Relaxed crystal structures

ZnHfF6 (P312), relaxed in r2SCAN:
{"group": "P312", "cell": {"a": 5.059, "c": 4.806}, "sites": [["Hf", "1a", 0, 0, 0], ["Zn", "1d", "1/3", "2/3", 0.5], ["F", "6l", 0.3044, 0.3328, 0.2473]]}

LuZnF5 (Cm), relaxed in r2SCAN:
{"group": "Im", "cell": {"a": 7.855, "b": 3.813, "c": 6.369, "beta": 90.21}, "sites": [["Lu", "2a", 0, 0, 0], ["Zn", "2a", 0.0096, 0.5, 0.5383], ["F", "2a", 0.0086, 0, 0.643], ["F", "2a", 0.7525, 0, 0.1219], ["F", "2a", 0.2635, 0, 0.9944], ["F", "2a", 0.0479, 0.5, 0.2278], ["F", "2a", 0.9292, 0.5, 0.8682]]}

LuZnF5 (I-4), relaxed in r2SCAN:
{"group": "I-4", "cell": {"a": 7.236, "c": 4.258}, "sites": [["Lu", "2a", 0, 0, 0], ["Zn", "2c", 0, 0.5, 0.25], ["F", "2b", 0, 0, 0.5], ["F", "8g", 0.0663, 0.2873, 0.0135]]}
